Relaxed structures: amorphous Si43Al39Sr18 oxide

A learned potential made each cell by melting and quenching, and DFT then relaxed it at 0 K.

A cell of the glass, with its volume free (Al14O60Si16Sr7), relaxed in r2SCAN+rVV10:
97
Lattice="11.1408 0 0 0 11.1408 0 0 0 11.1408" pbc="T T T"
O 2.619 7.008 0.021
Al 3.181 10.042 0.01
O 3.726 0.524 0.068
Si 5.681 8.507 0.143
Al 8.662 9.308 0.229
Sr 9.12 2.934 0.312
Si 0.152 10.544 0.583
O 0.176 1 0.818
O 7.092 8.827 0.824
O 1.604 9.817 0.834
O 0.599 3.804 0.942
Al 6.175 5.335 0.881
O 4.342 9.029 0.898
O 4.272 5.023 1.098
Si 10.925 5.213 1.18
O 10.048 9.794 1.34
O 5.662 1.81 1.46
Al 4.05 1.094 1.649
Al 1.035 2.273 1.628
O 0.437 6.546 1.747
O 2.719 2.155 2.153
O 9.739 4.714 2.192
O 6.932 5.993 2.237
Sr 2.437 7.916 2.259
O 7.889 2.802 2.558
Si 6.309 2.507 2.788
Al 3.96 4.704 2.865
O 4.206 11.129 3.008
O 5.43 3.817 3.129
O 0.526 2.031 3.327
O 4.084 6.423 3.314
Sr 10.158 7.876 3.283
Al 8.896 3.918 3.453
O 2.569 4.249 3.818
Al 7.119 6.214 3.906
O 6.172 1.465 4.04
Al 2.268 2.532 3.975
O 7.83 7.789 4.176
Si 4.757 0.73 4.327
O 1.194 8.073 4.336
O 8.138 4.969 4.611
O 3.623 1.793 4.797
Si 10.94 1.977 4.839
O 9.824 3.182 4.766
Si 4.44 6.923 4.791
O 4.828 8.501 4.761
O 5.796 6.106 5.192
O 10.318 0.59 5.298
O 1.206 2.427 5.576
Si 8.128 8.488 5.639
O 7.857 10.064 5.649
O 3.107 6.87 5.74
Si 1.917 8.092 5.747
O 4.898 10.961 5.661
O 9.756 8.336 5.785
O 10.366 5.69 5.995
O 2.723 9.504 6.005
Si 4.371 9.487 5.964
Sr 1.508 4.841 6.087
Al 9.11 4.468 6.189
Al 9.072 11.069 6.383
O 7.437 7.604 6.792
Al 6.576 6.119 6.89
Al 10.434 7.168 6.882
O 1.03 7.632 7.021
O 8.341 1.31 7.174
Sr 3.106 1.513 7.158
O 7.637 4.762 7.246
O 9.992 3.418 7.363
O 3.27 3.88 7.429
O 4.827 8.95 7.403
O 5.122 5.923 7.783
O 9.803 10.253 7.806
Si 9.172 2.287 8.132
Si 4.384 4.595 8.333
O 4.685 0.228 8.488
O 10.243 6.804 8.582
O 5.578 3.574 8.762
Si 4.588 9.8 8.772
O 10.169 1.394 9.125
Al 7.179 4.372 9.162
Si 9.847 10.925 9.248
O 8.164 2.893 9.262
O 3.127 9.464 9.475
O 7.872 5.969 9.561
Sr 1.06 8.004 9.589
O 3.629 5.112 9.699
O 5.713 9.252 9.828
Si 9.327 6.509 9.901
Sr 5.976 1.5 10.061
O 11.128 10.282 10.089
O 8.58 10.719 10.274
O 9.417 7.897 10.714
O 10.156 5.392 10.843
O 6.851 4.114 11.028
Si 3.827 6.027 10.986
O 5.38 6.825 11.066

A cell of the glass, with its volume free (Al16O63Si16Sr7), relaxed in r2SCAN+rVV10:
102
Lattice="11.2466 0 0 0 11.2466 0 0 0 11.2466" pbc="T T T"
Si 1.995 1.365 0.047
O 1.209 2.768 0.141
O 9.995 4.148 0.332
O 5.602 0.855 0.414
O 1.024 0.144 0.485
Al 10.705 2.578 0.465
O 8.815 8.507 0.501
Si 4.619 2.101 0.568
O 0.224 8.878 0.575
O 10.508 6.511 0.661
Si 7.273 8.911 0.919
Al 7.216 0.681 0.978
Sr 2.041 5.032 0.998
Si 10.227 8.036 1.098
O 3.19 1.425 1.159
Sr 6.339 5.673 1.221
O 4.969 3.334 1.539
Si 10.092 5.202 1.576
O 7.362 10.351 1.68
O 7.698 2.068 1.875
O 10.349 1.817 1.964
O 6.672 7.88 1.98
O 8.654 5.452 2.296
O 0.084 4.87 2.542
O 10.267 8.107 2.725
Si 8.988 2.011 2.833
Sr 2.188 10.964 2.883
O 3.547 4.813 3.18
Al 4.971 3.621 3.303
O 6.328 4.696 3.434
O 4.388 10.119 3.586
O 8.807 0.604 3.678
O 9.056 3.282 3.815
Al 8 4.694 3.803
O 1.562 8.64 3.843
Si 11.178 8.684 3.917
Sr 6.888 9.655 3.948
O 10.974 10.314 3.934
O 4.969 2.263 4.336
Si 3.247 5.503 4.618
Si 9.928 0.076 4.704
O 1.779 6.17 4.845
O 4.082 6.923 4.945
Sr 10.956 4.684 5.03
Si 4.185 10.497 5.121
O 2.936 0.327 5.225
O 10.877 1.325 5.168
Al 2.47 7.886 5.201
O 10.572 7.883 5.195
O 8.515 5.427 5.32
O 3.645 4.406 5.729
Al 5.699 1.69 5.788
O 9.15 10.502 5.823
O 5.521 11.135 5.806
O 6.496 8.297 5.928
O 3.759 9.107 5.943
O 7.274 2.212 6.163
Al 4.854 7.756 6.497
O 6.191 5.569 6.59
O 1.406 8.385 6.626
Al 2.898 1.234 6.742
Si 11.106 7.67 6.731
Si 11.209 1.629 6.757
Si 7.808 5.522 6.793
O 1.467 2.202 6.882
Al 4.585 5.126 6.97
O 11.035 6.163 7.169
O 4.455 1.902 7.306
O 10.147 2.706 7.289
O 11.181 0.076 7.38
Si 7.215 8.282 7.4
O 3.786 6.656 7.528
O 8.174 6.983 7.497
Al 8.124 2.589 7.623
Al 0.981 9.869 7.621
Al 9.454 10.398 7.574
O 2.587 10.903 7.648
O 10.602 8.926 7.679
O 8.331 4.391 7.812
O 7.935 9.575 7.987
O 5.755 8.195 8.199
O 8.737 0.779 8.26
O 4.443 4.481 8.564
O 6.713 2.406 8.81
Al 5.048 2.866 8.8
Sr 10.912 4.622 9.045
Sr 6.365 11.196 9.056
Al 3.458 5.892 9.21
Si 2.837 10.619 9.237
O 1.463 9.713 9.411
O 4.148 9.834 9.638
O 10.177 10.581 9.747
Si 9.329 0.721 9.794
O 1.934 5.425 9.849
O 2.606 0.834 9.876
Al 5.117 8.325 9.867
O 10.25 1.969 10.145
O 4.297 2.679 10.361
O 4.428 6.823 10.378
O 8.08 0.512 10.744
Al 0.299 10.144 10.713
O 6.438 8.993 10.771

A cell of the glass, with its volume free (Al14O62Si17Sr7), relaxed in r2SCAN+rVV10:
100
Lattice="11.0697 0 0 0 11.0697 0 0 0 11.0697" pbc="T T T"
Si 0.323 8.862 0.049
O 6.49 2.75 0.338
Al 10.869 5.791 0.348
O 11.006 1.492 0.437
Sr 4.651 4.663 0.686
O 4 7.154 0.788
O 10.292 9.891 0.781
O 1.69 8.889 0.932
Al 8.286 5.174 0.996
O 1.355 5.556 1.029
Sr 7.796 9.341 1.122
O 8.579 0.657 1.219
O 5.181 0.152 1.398
Si 10.239 0.417 1.353
Al 7.603 2.086 1.477
O 9.644 6.039 1.608
O 8.538 3.558 1.714
O 6.757 5.759 1.682
Al 2.94 8.136 1.843
Si 1.791 5.486 2.546
O 3.078 4.499 2.565
O 4.183 9.086 2.713
Si 4.626 10.634 2.837
O 10.606 0.292 2.947
O 2.231 7.012 2.985
O 3.266 0.329 3.243
O 7.672 8.407 3.233
O 7.359 2.033 3.347
O 5.489 4.227 3.31
Si 6.534 5.42 3.257
Al 8.553 3.448 3.493
O 0.666 5.056 3.648
O 1.689 2.39 3.825
O 5.883 10.996 3.831
Sr 9.931 6.999 3.859
Al 3.921 3.96 3.998
O 7.933 5.007 3.966
O 5.869 6.679 4.054
O 9.933 2.884 4.199
Si 2.846 1.443 4.321
Si 7.165 0.762 4.407
Al 0.434 3.456 4.353
Si 6.858 7.931 4.491
Si 10.19 10.831 4.488
O 8.52 10.995 4.479
O 4.171 2.345 4.617
O 10.505 9.266 4.697
Sr 3.574 7.245 4.928
O 3.203 4.854 5.288
O 5.815 8.807 5.366
O 7.925 7.312 5.535
O 2.352 9.156 5.53
O 10.822 0.642 5.739
O 2.61 0.787 5.803
O 6.876 1.265 5.964
O 0.623 3.57 6.143
Si 2.828 10.364 6.412
Al 2.031 4.625 6.572
O 10.035 6.384 6.701
Al 10.807 2.051 6.85
O 4.44 10.358 6.791
O 9.061 2.478 6.881
Si 8.706 7.228 6.937
Si 5.296 8.957 6.909
Sr 4.622 1.923 7.011
Sr 0.379 8.625 6.965
O 1.979 6.292 7.236
O 4.427 7.61 7.209
Si 7.855 1.527 7.335
O 9.081 8.707 7.466
O 2.841 3.514 7.669
O 2.138 10.334 7.851
O 7.707 6.504 8.036
O 6.393 9.177 7.995
O 8.276 0.193 8.122
O 6.871 2.437 8.286
Sr 9.469 4.471 8.333
Al 3.289 6.758 8.295
Al 7.979 9.595 8.477
O 11.056 2.334 8.575
Si 3.136 3.786 9.235
O 3.487 5.393 9.397
O 4.559 3.033 9.519
O 3.368 8.181 9.496
Al 2.38 9.815 9.483
Si 7.385 6.921 9.596
O 0.702 9.503 9.685
Al 6.057 2.211 9.835
O 5.868 0.488 9.935
O 5.761 6.878 9.9
O 7.968 8.423 9.909
Al 0.363 2.742 10.265
O 2.072 3.231 10.281
O 8.032 5.662 10.38
O 10.546 4.318 10.479
O 3.357 10.836 10.458
Si 4.626 7.841 10.558
O 10.81 7.414 10.761
Si 4.877 10.783 10.912
O 5.39 9.214 10.952

A cell of the glass, with its volume free (Al16O64Si17Sr6), relaxed in r2SCAN+rVV10:
103
Lattice="11.1687 0 0 0 11.1687 0 0 0 11.1687" pbc="T T T"
Si 9.081 5.586 0.287
Al 0.244 9.462 0.527
Al 6.403 4.003 0.56
O 1.218 6.438 0.557
Sr 5.123 0.454 0.939
O 1.649 2.684 0.915
O 5.325 5.433 0.996
O 8.121 4.486 1.114
Al 1.636 0.894 1.157
O 5.334 9.142 1.297
O 10.129 5.704 1.631
O 5.939 2.806 1.718
O 10.909 8.246 1.675
O 9.136 10.743 1.713
Si 0.237 6.729 1.819
O 0.558 10.745 1.801
O 3.071 1.094 2.13
Si 4.478 5.374 2.44
O 3.837 6.925 2.418
Al 2.584 2.798 2.478
Si 4.737 8.378 2.547
O 3.281 4.355 2.559
O 6.623 0.605 2.73
Si 10.361 10.888 2.74
Al 8.862 4.284 2.793
Si 6.581 2.175 3.094
O 1.14 6.593 3.156
O 10.54 1.204 3.314
O 3.549 9.109 3.34
O 8.002 2.883 3.367
O 6.043 7.935 3.461
Sr 7.506 9.869 3.492
O 10.411 3.879 3.6
O 8.193 5.72 3.621
Al 2.483 7.713 3.649
O 5.47 5.232 3.681
O 1.5 2.751 3.918
O 10.043 9.84 3.944
Al 6.627 6.413 4.037
Si 11.084 2.496 4.092
O 5.622 2.304 4.415
O 1.33 8.81 4.585
O 3.078 6.805 5.042
Al 10.741 8.6 4.96
O 10.217 6.999 5.064
Sr 0.918 5.183 5.224
Al 8.883 5.965 5.228
O 7.346 6.847 5.65
O 6.883 10.987 5.63
O 10.736 2.197 5.721
Al 5.972 1.404 5.814
O 9.335 4.586 6.06
Si 1.54 9.428 6.102
O 1.484 11.029 6.168
O 9.533 11.09 6.447
O 7.71 1.924 6.506
Si 3.518 7.235 6.516
Al 9.179 2.987 6.599
Si 8.01 0.269 6.723
Al 11.118 0.637 6.69
O 0.104 8.889 6.682
O 5.09 7.258 6.837
O 2.856 8.751 6.842
O 4.826 1.173 7.118
Si 6.657 6.878 7.176
O 2.74 6.093 7.376
O 6.907 5.308 7.591
O 0.421 5.023 7.953
O 5.135 3.51 8.114
O 9.69 2.811 8.204
O 7.407 7.847 8.173
O 7.541 10.956 8.184
O 0.333 0.558 8.37
Si 4.708 2.01 8.511
Si 1.716 5.743 8.572
Si 6.101 4.603 8.819
Sr 2.769 10.587 8.844
Sr 9.702 7.779 9.012
Al 10.633 3.944 9.051
O 3.227 1.864 9.179
O 1.318 7.179 9.266
O 5.205 5.812 9.398
O 5.166 10.027 9.392
Si 6.443 11.004 9.376
O 5.808 1.35 9.56
O 0.7 2.814 9.721
O 2.438 4.827 9.69
Si 0.139 1.249 9.807
O 6.907 3.987 10.056
O 9.948 5.05 10.2
Al 2.454 3.081 10.399
Sr 6.102 7.928 10.47
O 10.128 9.635 10.538
O 9.923 1.165 10.609
Al 4.048 5.322 10.63
O 1.326 0.437 10.666
O 7.341 10.718 10.716
O 3.568 7.044 10.791
Si 2.034 7.44 10.753
O 4.067 3.598 10.993
O 8.359 6.932 11.015
O 1.794 9.009 11.009
Al 9.037 10.911 11.108

A cell of the glass, with its volume free (Al14O60Si16Sr7), relaxed in r2SCAN+rVV10:
97
Lattice="11.047 0 0 0 11.047 0 0 0 11.047" pbc="T T T"
O 2.861 6.2 0.234
Si 2.378 7.721 0.169
O 0.799 8.052 0.173
Al 4.491 5.668 0.595
Al 0.223 9.668 0.636
O 10.07 3.978 0.698
Si 1.59 1.378 0.793
O 5.359 9.364 0.79
Al 6.712 10.502 0.76
O 1.614 10.799 0.797
O 8.07 9.466 1.24
O 4.517 4.091 1.275
O 2.973 1.901 1.476
O 3.054 8.494 1.49
O 0.358 1.876 1.727
O 8.761 1.91 1.708
O 5.218 6.851 1.701
Si 10.086 2.775 1.844
Si 4.667 8.353 1.835
O 6.507 0.691 1.941
O 8.712 6.295 2.015
Al 10.146 5.28 2.074
Si 3.662 3.17 2.242
O 0.679 5.937 2.257
O 10.55 9.429 2.252
Si 8.958 9.564 2.613
Si 7.777 1.178 2.782
O 2.479 4.073 3.005
O 10.037 3.781 3.11
Si 1.78 5.531 3.36
O 4.881 8.754 3.374
O 8.666 10.979 3.357
O 4.441 2.566 3.514
Si 8.393 6.765 3.572
O 8.426 8.387 3.614
Sr 1.704 8.933 3.637
O 2.8 6.714 3.67
O 7.292 2.177 3.973
O 7.232 5.965 4.298
O 9.803 6.236 4.261
Al 5.646 1.7 4.433
O 5.734 11.031 4.477
Si 5.036 9.645 4.734
O 1.006 5.195 4.809
Sr 4.928 6.343 4.832
Sr 8.629 3.927 5.228
O 3.488 9.861 5.188
Sr 2.664 2.994 5.362
Si 10.882 6.12 5.488
O 10.939 10.209 5.634
O 0.383 7.666 5.726
O 5.771 8.605 5.754
O 1.929 0.809 5.883
O 5.077 2.219 6.008
Al 0.256 0.778 6.246
O 10.132 2.052 6.194
O 3.494 4.968 6.332
Si 0.296 9.024 6.627
Al 2.988 10.623 6.736
O 10.21 5.508 6.771
O 1.818 9.225 7.242
O 6.168 0.217 7.414
Si 5.136 1.461 7.439
O 7.876 2.964 7.387
Al 5.696 8.709 7.501
Si 2.731 4.996 7.741
O 3.65 0.904 7.816
Al 9.31 2.041 7.764
O 4.122 9.473 7.797
O 1.694 3.723 7.928
O 10.401 9.034 7.943
O 6.381 4.966 8.036
O 2.109 6.52 7.982
O 4.826 7.128 7.956
O 0.328 0.807 8.117
Al 3.064 8.052 8.177
O 8.8 0.416 8.361
O 7.058 8.939 8.548
O 5.567 2.506 8.612
Si 6.868 3.475 8.555
Al 7.22 10.697 8.689
Si 5.182 5.751 8.789
Sr 10.847 6.739 8.828
Al 10.268 10.59 8.838
Al 0.856 2.455 8.855
O 3.852 4.846 8.926
O 10.197 3.017 9.04
O 2.972 8.464 9.89
O 7.631 3.485 9.957
O 9.199 5.821 10.045
Sr 3.964 10.791 10.103
O 6.507 0.041 10.21
Al 9.236 4.111 10.151
O 1.574 1.949 10.339
O 5.609 6.047 10.312
O 10.24 10.272 10.482
Sr 7.599 7.32 10.944

A cell of the glass, with its volume free (Al14O60Si16Sr7), relaxed in r2SCAN+rVV10:
97
Lattice="11.0449 0 0 0 11.0449 0 0 0 11.0449" pbc="T T T"
Si 10.491 3.33 0.008
Si 2.221 5.799 0.013
Al 7.379 3.431 0.1
O 5.982 10.673 0.09
O 0.118 1.934 0.284
Al 0.143 9.116 0.679
Si 2.71 10.475 0.974
O 1.881 9.096 1.079
O 8.478 5.88 1.169
O 10.607 4.341 1.252
O 2.909 6.147 1.436
Al 10.531 6.12 1.449
O 10.164 7.843 1.375
O 10.616 10.546 1.518
O 2.17 0.746 1.696
Al 0.44 0.993 1.663
O 4.136 10.086 1.739
Si 5.659 10.711 1.712
O 7.355 3.589 1.948
O 5.761 1.16 2.332
Si 7.569 5.258 2.401
O 6.501 9.563 2.419
O 6.222 6.069 2.528
Sr 8.85 9.362 2.666
O 0.625 6.185 2.838
Al 7.069 2.109 3.021
Si 2.23 5.954 2.953
O 8.438 1.032 3.21
O 11.01 1.801 3.173
O 2.415 4.488 3.597
O 8.593 5.318 3.684
Sr 5.392 7.932 3.831
Sr 3.764 2.554 3.915
O 3.057 7.023 3.901
Si 9.841 1.086 4.007
Sr 0.072 4.23 4.45
O 6.411 2.768 4.484
O 10.285 10.591 4.48
O 8.344 8.218 4.781
O 2.893 0.741 4.951
Al 8.332 6.467 4.998
O 9.654 1.977 5.347
O 6.645 6.443 5.427
O 1.584 9.565 5.497
Al 2.885 6.469 5.569
O 4.2 9.395 5.677
O 1.199 6.157 5.761
Si 0.104 10.109 5.8
Si 2.94 10.482 5.765
O 4.296 5.491 5.907
Si 6.07 2.757 6.069
O 9.532 6.056 6.205
O 4.532 2.67 6.378
O 10.4 8.753 6.429
Al 8.545 8.932 6.374
Si 5.779 5.63 6.476
Al 10.969 6.983 6.575
O 8.376 10.618 6.6
O 0.223 0.38 6.745
Si 10.497 1.827 6.774
O 6.568 4.209 6.785
O 6.939 1.716 6.928
O 0.179 3.217 6.904
O 3.05 7.43 7.156
Al 3.947 8.926 7.371
O 3.006 10.488 7.524
Si 8.002 0.735 7.624
O 7.668 8.161 7.636
O 9.315 1.686 7.911
O 5.791 6.339 7.954
Sr 9.245 4.349 8.154
O 2.41 4.629 8.208
O 0.508 6.796 8.237
Al 2.229 6.366 8.296
Si 6.44 7.746 8.549
O 5.172 8.79 8.566
Sr 4.814 3.541 8.822
O 7.409 0.231 9.04
Al 3.165 0.544 8.983
O 4.864 0.958 8.989
O 2.4 2.126 9.034
Si 1.772 3.581 9.288
O 0.191 3.813 9.611
O 9.233 6.323 9.624
Al 10.706 7.243 9.742
Si 6.145 0.719 9.935
O 2.95 6.698 9.893
O 10.937 8.896 10.027
O 6.742 7.545 10.134
O 6.779 4.81 10.285
O 3.053 10.613 10.425
O 8.966 3.231 10.524
O 6.351 2.173 10.599
Al 7.8 6.207 10.593
O 2.468 4.216 10.699
O 0.66 6.287 10.988
Sr 4.496 8.249 11.02
